Relaxed structures from a DFT study of P on Ge's site at the 30° Shockley partial in Ge (Fd-3m)

They can include metastable forms and reference structures, such as a clean host or a free molecule. Learned potentials proposed many of the starting structures, and made any amorphous part.

The defect in the dipole's cell (Ge575P), relaxed in r2SCAN:
576
Lattice="21.4749 -19.7064 0.976 20.3655 19.7064 -0.8394 0 0 16.0607" pbc="T T T"
Ge 12.512 9.43 -0.343
Ge 28.774 10.242 -0.285
Ge 17.222 6.147 -0.168
Ge 26.495 6.959 -0.186
Ge 19.523 9.419 -0.156
Ge 26.471 9.409 -0.199
Ge 21.844 10.233 -0.151
Ge 14.848 10.252 -0.228
Ge 14.87 12.727 -0.213
Ge 17.278 3.687 -0.095
Ge 24.245 3.683 -0.074
Ge 24.188 6.138 -0.134
Ge 19.544 6.959 -0.137
Ge 21.852 12.693 -0.123
Ge 17.216 13.522 -0.137
Ge 24.168 13.512 -0.15
Ge 17.274 15.984 -0.062
Ge 24.207 15.97 -0.083
Ge 21.942 2.86 -0.05
Ge 19.617 16.81 -0.035
Ge 19.75 -0.416 0.087
Ge 15.2 0.405 0.073
Ge 22.052 0.404 0.065
Ge 12.935 -0.431 0.152
Ge 12.97 -2.903 0.285
Ge 26.883 -2.861 0.275
Ge 29.33 -6.941 0.426
Ge 10.747 -6.307 0.458
Ge 31.664 -6.08 0.525
Ge 10.741 -3.9 0.456
Ge 31.672 -3.583 0.472
Ge 8.41 -7.031 0.579
Ge 6.143 -2.896 0.695
Ge 34.039 -2.809 0.864
Ge 6.21 -0.41 0.867
Ge 3.956 0.43 0.965
Ge 41.299 -0.424 1.099
Ge 39.012 0.414 1.155
Ge 4.235 2.888 1.198
Ge 34.275 -0.357 1.294
Ge 6.603 3.69 1.277
Ge 6.649 6.158 1.366
Ge 34.563 3.756 1.489
Ge 34.582 6.196 1.539
Ge 8.997 6.944 1.578
Ge 11.346 10.276 1.637
Ge 32.252 3.003 1.718
Ge 13.71 6.14 1.744
Ge 29.946 7.027 1.698
Ge 29.937 9.46 1.706
Ge 9.601 -0.654 1.79
Ge 11.434 2.811 1.752
Ge 13.754 3.673 1.831
Ge 27.658 6.159 1.819
Ge 16.038 6.964 1.821
Ge 16.025 9.43 1.794
Ge 18.356 10.239 1.847
Ge 25.313 10.226 1.818
Ge 25.312 12.677 1.841
Ge 18.456 2.865 1.939
Ge 25.41 2.87 1.942
Ge 20.769 3.681 1.946
Ge 27.702 3.706 1.882
Ge 20.71 6.139 1.882
Ge 23.024 6.955 1.873
Ge 23 9.411 1.856
Ge 18.373 12.701 1.875
Ge 20.7 13.517 1.893
Ge 23.077 16.806 1.947
Ge 30.091 -0.387 2.036
Ge 20.754 15.977 1.966
Ge 16.288 -0.419 2.134
Ge 23.237 -0.416 2.078
Ge 11.749 0.383 2.132
Ge 18.588 0.409 2.093
Ge 25.527 0.414 2.053
Ge 18.769 -16.821 2.19
Ge 21.088 -15.988 2.168
Ge 21.139 -13.528 2.247
Ge 21.068 -3.69 2.212
Ge 16.422 -2.877 2.226
Ge 23.38 -2.871 2.219
Ge 16.523 -12.693 2.306
Ge 23.465 -12.708 2.262
Ge 16.525 -10.242 2.333
Ge 23.482 -10.246 2.296
Ge 18.835 -9.423 2.293
Ge 25.81 -9.43 2.344
Ge 18.813 -6.967 2.281
Ge 25.799 -6.966 2.324
Ge 14.173 -6.168 2.346
Ge 21.125 -6.148 2.27
Ge 14.129 -3.713 2.291
Ge 28.084 -3.676 2.324
Ge 32.251 0.643 2.335
Ge 28.128 -6.142 2.406
Ge 9.582 -3.012 2.43
Ge 30.404 -2.814 2.404
Ge 30.493 -10.275 2.509
Ge 11.895 -9.465 2.458
Ge 11.882 -7.025 2.479
Ge 32.842 -6.943 2.567
Ge 7.255 -6.221 2.607
Ge 7.277 -3.781 2.65
Ge 35.191 -6.156 2.768
Ge 35.239 -3.688 2.846
Ge 7.578 0.374 2.798
Ge 37.609 -2.893 2.933
Ge 2.847 -0.427 2.963
Ge 0.568 0.417 3.02
Ge 37.903 -0.435 3.157
Ge 35.642 0.392 3.23
Ge 7.8 2.824 3.268
Ge 35.7 2.876 3.442
Ge 10.175 6.083 3.622
Ge 33.43 7.006 3.567
Ge 10.172 3.585 3.684
Ge 31.107 3.881 3.701
Ge 31.092 6.287 3.703
Ge 12.509 6.942 3.723
Ge 12.513 9.427 3.675
Ge 28.784 10.244 3.742
Ge 26.5 6.97 3.833
Ge 26.474 9.421 3.819
Ge 14.851 10.241 3.791
Ge 14.874 12.711 3.812
Ge 14.948 2.856 3.884
Ge 28.873 2.892 3.879
Ge 17.27 3.683 3.925
Ge 24.248 3.686 3.945
Ge 17.214 6.146 3.851
Ge 24.194 6.142 3.882
Ge 19.539 6.958 3.881
Ge 19.521 9.419 3.861
Ge 21.843 10.235 3.867
Ge 21.856 12.696 3.893
Ge 17.214 13.518 3.885
Ge 24.177 13.514 3.866
Ge 24.224 15.974 3.93
Ge 28.918 0.421 4.023
Ge 21.946 2.864 3.966
Ge 17.273 15.979 3.967
Ge 19.61 16.807 3.988
Ge 19.787 -0.413 4.095
Ge 26.648 -0.409 4.096
Ge 15.077 0.402 4.123
Ge 22.082 0.408 4.079
Ge 22.226 -16.817 4.167
Ge 17.634 -15.985 4.219
Ge 24.563 -15.986 4.191
Ge 17.594 -3.696 4.234
Ge 24.563 -3.693 4.25
Ge 19.896 -2.87 4.208
Ge 12.769 -0.455 4.231
Ge 17.672 -13.527 4.293
Ge 24.622 -13.524 4.274
Ge 19.986 -12.704 4.264
Ge 26.961 -12.712 4.34
Ge 19.995 -10.244 4.297
Ge 22.314 -9.426 4.301
Ge 15.345 -6.975 4.342
Ge 22.295 -6.967 4.287
Ge 17.651 -6.152 4.289
Ge 24.616 -6.152 4.316
Ge 12.972 -2.904 4.308
Ge 26.878 -2.86 4.293
Ge 13.068 -10.269 4.433
Ge 26.987 -10.242 4.366
Ge 15.367 -9.426 4.351
Ge 29.336 -6.943 4.439
Ge 29.326 -9.427 4.487
Ge 10.7 -6.175 4.483
Ge 31.674 -6.088 4.535
Ge 10.683 -3.712 4.489
Ge 31.688 -3.594 4.474
Ge 8.404 -7.018 4.603
Ge 6.186 -2.93 4.705
Ge 6.402 -0.461 4.821
Ge 34.083 -2.851 4.854
Ge 4.099 0.406 4.938
Ge 32.323 0.635 4.909
Ge 41.257 -0.427 5.148
Ge 34.472 -0.419 5.209
Ge 38.983 0.414 5.215
Ge 4.256 2.876 5.204
Ge 6.616 3.68 5.274
Ge 6.657 6.151 5.372
Ge 34.591 3.768 5.472
Ge 34.593 6.205 5.548
Ge 32.295 2.981 5.604
Ge 9.002 6.942 5.588
Ge 29.955 7.014 5.75
Ge 29.942 9.45 5.74
Ge 11.344 10.276 5.653
Ge 11.403 2.794 5.782
Ge 13.698 6.128 5.765
Ge 27.662 6.155 5.834
Ge 16.03 6.957 5.843
Ge 16.021 9.426 5.817
Ge 25.311 10.223 5.838
Ge 30.286 -0.357 5.946
Ge 13.736 3.655 5.852
Ge 27.711 3.701 5.886
Ge 20.713 6.14 5.897
Ge 23.026 6.954 5.889
Ge 22.999 9.41 5.872
Ge 18.354 10.235 5.865
Ge 18.373 12.699 5.893
Ge 25.306 12.673 5.865
Ge 20.701 13.518 5.909
Ge 18.461 2.866 5.953
Ge 25.417 2.867 5.958
Ge 20.772 3.682 5.961
Ge 20.758 15.978 5.981
Ge 23.084 16.808 5.958
Ge 16.325 -0.42 6.104
Ge 23.229 -0.416 6.115
Ge 18.615 0.41 6.082
Ge 25.521 0.411 6.1
Ge 18.761 -16.818 6.21
Ge 21.082 -15.984 6.188
Ge 21.067 -3.69 6.229
Ge 16.427 -2.878 6.234
Ge 23.378 -2.872 6.236
Ge 21.137 -13.524 6.265
Ge 16.532 -12.688 6.315
Ge 23.462 -12.701 6.281
Ge 16.528 -10.238 6.348
Ge 23.484 -10.238 6.312
Ge 18.838 -9.42 6.31
Ge 18.813 -6.965 6.3
Ge 25.809 -6.956 6.338
Ge 21.125 -6.147 6.288
Ge 14.135 -3.716 6.313
Ge 28.111 -3.655 6.333
Ge 11.576 0.357 6.255
Ge 11.896 -9.467 6.444
Ge 25.814 -9.423 6.361
Ge 11.886 -7.03 6.442
Ge 14.179 -6.171 6.355
Ge 28.141 -6.128 6.416
Ge 30.446 -2.796 6.404
Ge 30.493 -10.278 6.523
Ge 32.836 -6.944 6.588
Ge 7.248 -6.229 6.638
Ge 9.55 -3.002 6.581
Ge 7.255 -3.791 6.705
Ge 35.186 -6.165 6.788
Ge 35.232 -3.703 6.874
Ge 2.896 -0.423 6.933
Ge 7.396 0.414 6.921
Ge 37.591 -2.889 6.954
Ge 0.606 0.415 7.008
Ge 37.799 -0.422 7.196
Ge 9.531 -0.649 7.254
Ge 35.522 0.44 7.268
Ge 7.765 2.848 7.302
Ge 35.668 2.906 7.463
Ge 10.165 6.089 7.642
Ge 33.431 7.008 7.577
Ge 10.154 3.594 7.707
Ge 31.181 3.687 7.701
Ge 31.142 6.146 7.703
Ge 12.503 6.945 7.741
Ge 12.51 9.43 7.692
Ge 26.499 6.957 7.849
Ge 26.473 9.407 7.834
Ge 14.847 10.249 7.813
Ge 28.78 10.231 7.764
Ge 14.868 12.724 7.839
Ge 14.962 2.855 7.897
Ge 28.888 2.884 7.879
Ge 17.277 3.688 7.938
Ge 17.22 6.149 7.867
Ge 24.191 6.137 7.899
Ge 19.543 6.96 7.896
Ge 19.522 9.42 7.878
Ge 21.842 10.234 7.883
Ge 21.85 12.694 7.911
Ge 17.212 13.524 7.9
Ge 24.166 13.512 7.884
Ge 29.105 0.437 7.985
Ge 21.945 2.86 7.982
Ge 24.25 3.681 7.958
Ge 17.269 15.987 7.983
Ge 24.205 15.971 7.951
Ge 19.612 16.811 8.003
Ge 19.756 -0.415 8.124
Ge 26.787 -0.403 8.073
Ge 15.197 0.405 8.106
Ge 22.06 0.404 8.107
Ge 22.233 -16.818 8.178
Ge 17.618 -15.985 8.237
Ge 24.571 -15.99 8.196
Ge 19.892 -2.871 8.225
Ge 12.934 -0.431 8.184
Ge 17.665 -13.527 8.311
Ge 24.626 -13.527 8.283
Ge 19.982 -12.704 8.282
Ge 26.966 -12.721 8.35
Ge 19.997 -10.244 8.313
Ge 22.316 -9.424 8.317
Ge 22.302 -6.963 8.301
Ge 17.641 -6.151 8.307
Ge 24.624 -6.146 8.329
Ge 17.588 -3.693 8.251
Ge 24.574 -3.684 8.26
Ge 12.97 -2.904 8.317
Ge 26.896 -2.857 8.301
Ge 13.051 -10.252 8.447
Ge 26.988 -10.248 8.379
Ge 15.361 -9.433 8.367
Ge 15.335 -6.981 8.36
Ge 29.324 -9.429 8.501
Ge 29.331 -6.944 8.455
Ge 10.748 -6.309 8.491
Ge 10.74 -3.901 8.488
Ge 31.682 -3.586 8.495
Ge 8.413 -7.039 8.62
Ge 31.663 -6.081 8.553
Ge 6.141 -2.895 8.729
Ge 34.062 -2.824 8.857
Ge 6.207 -0.409 8.902
Ge 3.952 0.43 9
Ge 41.277 -0.423 9.144
Ge 34.24 -0.368 9.175
Ge 38.982 0.409 9.214
Ge 4.233 2.888 9.231
Ge 6.602 3.69 9.309
Ge 6.648 6.158 9.398
Ge 34.545 3.757 9.506
Ge 34.581 6.193 9.561
Ge 8.996 6.946 9.609
Ge 32.286 2.858 9.713
Ge 29.981 6.959 9.735
Ge 29.954 9.41 9.742
Ge 11.344 10.282 9.67
Ge 9.601 -0.655 9.822
Ge 11.434 2.812 9.783
Ge 13.709 6.141 9.775
Ge 27.673 6.143 9.843
Ge 16.023 9.431 9.833
Ge 25.314 10.223 9.85
Ge 13.753 3.674 9.862
Ge 27.723 3.69 9.896
Ge 20.711 6.138 9.913
Ge 16.037 6.965 9.857
Ge 23.026 6.953 9.904
Ge 23.001 9.409 9.887
Ge 18.354 10.24 9.88
Ge 18.37 12.703 9.909
Ge 25.313 12.675 9.872
Ge 20.697 13.519 9.926
Ge 18.458 2.863 9.97
Ge 25.428 2.861 9.965
Ge 20.771 3.68 9.976
Ge 20.75 15.979 10.001
Ge 23.074 16.807 9.981
Ge 23.279 -0.415 10.106
Ge 30.233 -0.347 10.055
Ge 18.587 0.407 10.124
Ge 25.59 0.406 10.075
Ge 18.756 -16.823 10.222
Ge 21.08 -15.991 10.2
Ge 21.074 -3.688 10.242
Ge 23.388 -2.871 10.248
Ge 16.287 -0.421 10.165
Ge 11.748 0.384 10.164
Ge 21.135 -13.53 10.279
Ge 16.522 -12.697 10.335
Ge 23.462 -12.709 10.294
Ge 23.482 -10.246 10.327
Ge 18.836 -9.423 10.323
Ge 18.815 -6.967 10.311
Ge 21.129 -6.147 10.3
Ge 14.128 -3.717 10.322
Ge 28.099 -3.67 10.346
Ge 16.421 -2.879 10.257
Ge 16.525 -10.246 10.363
Ge 25.81 -9.429 10.374
Ge 25.803 -6.964 10.353
Ge 14.172 -6.173 10.378
Ge 28.13 -6.138 10.433
Ge 30.412 -2.792 10.42
Ge 30.491 -10.272 10.541
Ge 11.897 -9.474 10.49
Ge 11.882 -7.033 10.511
Ge 9.582 -3.012 10.461
Ge 32.437 0.56 10.535
Ge 32.835 -6.936 10.601
Ge 7.255 -6.221 10.639
Ge 7.277 -3.781 10.681
Ge 35.176 -6.127 10.81
Ge 7.58 0.376 10.828
Ge 35.21 -3.647 10.89
Ge 37.589 -2.878 10.971
Ge 2.837 -0.426 10.999
Ge 0.554 0.416 11.059
Ge 37.815 -0.416 11.218
Ge 35.514 0.415 11.209
Ge 7.801 2.825 11.298
Ge 35.669 2.883 11.465
Ge 33.427 6.982 11.598
Ge 10.172 3.587 11.715
Ge 31.144 3.738 11.71
Ge 10.175 6.085 11.653
Ge 12.511 9.431 11.706
Ge 31.119 6.178 11.752
Ge 12.509 6.945 11.754
Ge 26.479 9.411 11.846
Ge 28.79 10.229 11.762
Ge 14.846 10.254 11.825
Ge 14.863 12.73 11.847
Ge 14.948 2.855 11.914
Ge 28.871 2.883 11.909
Ge 17.215 6.143 11.881
Ge 24.2 6.137 11.909
Ge 19.539 6.957 11.91
Ge 26.508 6.958 11.857
Ge 19.522 9.418 11.89
Ge 21.843 10.234 11.896
Ge 21.857 12.695 11.922
Ge 17.207 13.525 11.917
Ge 24.177 13.513 11.895
Ge 29.004 0.428 12.022
Ge 21.953 2.861 11.993
Ge 17.271 3.681 11.954
Ge 24.258 3.68 11.967
Ge 17.26 15.987 11.998
Ge 24.226 15.974 11.959
Ge 19.6 16.809 12.02
Ge 19.796 -0.415 12.12
Ge 26.718 -0.408 12.134
Ge 22.096 0.404 12.098
Ge 22.219 -16.817 12.199
Ge 24.558 -15.987 12.222
Ge 19.897 -2.873 12.237
Ge 15.075 0.401 12.152
Ge 17.614 -15.992 12.252
Ge 17.662 -13.535 12.326
Ge 24.62 -13.525 12.305
Ge 19.978 -12.708 12.296
Ge 19.992 -10.247 12.328
Ge 22.313 -9.427 12.331
Ge 22.297 -6.966 12.318
Ge 17.649 -6.157 12.319
Ge 24.62 -6.15 12.346
Ge 17.594 -3.7 12.264
Ge 24.57 -3.69 12.279
Ge 12.972 -2.906 12.338
Ge 26.89 -2.86 12.317
Ge 12.768 -0.457 12.261
Ge 26.958 -12.713 12.37
Ge 26.985 -10.243 12.396
Ge 15.363 -9.438 12.382
Ge 15.344 -6.984 12.373
Ge 13.064 -10.288 12.466
Ge 29.321 -9.428 12.519
Ge 29.327 -6.945 12.47
Ge 10.701 -6.179 12.513
Ge 10.684 -3.715 12.519
Ge 31.649 -3.594 12.498
Ge 8.407 -7.028 12.628
Ge 31.658 -6.085 12.569
Ge 6.186 -2.926 12.733
Ge 6.403 -0.459 12.848
Ge 33.996 -2.784 12.879
Ge 4.102 0.408 12.965
Ge 41.23 -0.425 13.182
Ge 34.177 -0.298 13.197
Ge 4.256 2.878 13.233
Ge 38.944 0.416 13.254
Ge 6.617 3.682 13.303
Ge 6.658 6.153 13.402
Ge 34.56 3.716 13.526
Ge 34.567 6.166 13.584
Ge 9.002 6.945 13.619
Ge 32.255 2.894 13.731
Ge 11.344 10.283 13.684
Ge 11.403 2.794 13.812
Ge 13.699 6.128 13.794
Ge 29.959 6.996 13.763
Ge 16.022 9.425 13.842
Ge 29.944 9.436 13.76
Ge 13.736 3.655 13.881
Ge 27.709 3.695 13.918
Ge 20.714 6.138 13.924
Ge 27.662 6.149 13.865
Ge 16.03 6.956 13.87
Ge 23.028 6.952 13.913
Ge 23 9.407 13.899
Ge 18.354 10.235 13.893
Ge 25.313 10.22 13.862
Ge 18.375 12.699 13.918
Ge 25.308 12.671 13.891
Ge 20.703 13.517 13.936
Ge 18.463 2.864 13.98
Ge 25.415 2.865 13.988
Ge 20.775 3.68 13.987
Ge 20.76 15.978 14.006
Ge 23.086 16.808 13.985
Ge 16.326 -0.422 14.13
Ge 23.233 -0.419 14.137
Ge 30.238 -0.313 14.057
Ge 18.616 0.408 14.105
Ge 25.527 0.408 14.113
Ge 18.749 -16.819 14.244
Ge 21.074 -15.985 14.22
Ge 21.133 -13.525 14.296
Ge 23.46 -12.7 14.311
Ge 23.484 -10.237 14.343
Ge 18.829 -9.431 14.341
Ge 18.808 -6.973 14.331
Ge 21.121 -6.152 14.318
Ge 14.135 -3.718 14.342
Ge 21.066 -3.693 14.259
Ge 16.427 -2.88 14.262
Ge 23.378 -2.875 14.264
Ge 11.577 0.357 14.285
Ge 16.511 -12.713 14.35
Ge 16.517 -10.257 14.38
Ge 25.815 -9.419 14.392
Ge 25.811 -6.95 14.371
Ge 14.178 -6.174 14.384
Ge 28.144 -6.118 14.449
Ge 28.11 -3.641 14.367
Ge 30.445 -2.772 14.448
P 32.355 0.643 14.386
Ge 11.896 -9.474 14.474
Ge 11.886 -7.036 14.472
Ge 30.494 -10.274 14.554
Ge 32.833 -6.935 14.616
Ge 9.55 -3.002 14.609
Ge 7.248 -6.228 14.659
Ge 7.255 -3.79 14.729
Ge 35.172 -6.117 14.814
Ge 35.198 -3.633 14.894
Ge 7.398 0.414 14.949
Ge 37.579 -2.874 14.984
Ge 2.901 -0.423 14.956
Ge 0.613 0.417 15.025
Ge 37.753 -0.408 15.24
Ge 9.533 -0.649 15.283
Ge 35.437 0.422 15.298
Ge 7.766 2.848 15.331
Ge 35.664 2.882 15.513
Ge 33.424 7.003 15.615
Ge 10.155 3.594 15.736
Ge 10.167 6.089 15.672
Ge 31.131 3.752 15.756
Ge 31.115 6.196 15.755
Ge 12.505 6.944 15.77
Ge 14.963 2.854 15.925
Ge 28.859 2.894 15.936
Ge 28.997 0.439 16.042
Ge 26.711 -0.409 16.128
Ge 22.235 -16.817 16.205
Ge 24.572 -15.988 16.224
Ge 17.611 -15.99 16.275
Ge 17.66 -13.533 16.344
Ge 24.627 -13.526 16.312
Ge 19.977 -12.708 16.312
Ge 19.993 -10.248 16.344
Ge 22.313 -9.427 16.347
Ge 22.297 -6.967 16.332
Ge 17.64 -6.152 16.336
Ge 17.587 -3.695 16.281
Ge 24.565 -3.69 16.293
Ge 19.89 -2.872 16.254
Ge 26.967 -12.719 16.379
Ge 26.989 -10.246 16.409
Ge 15.359 -9.435 16.397
Ge 15.334 -6.982 16.39
Ge 24.619 -6.15 16.361
Ge 13.05 -10.256 16.48
Ge 29.325 -9.427 16.532
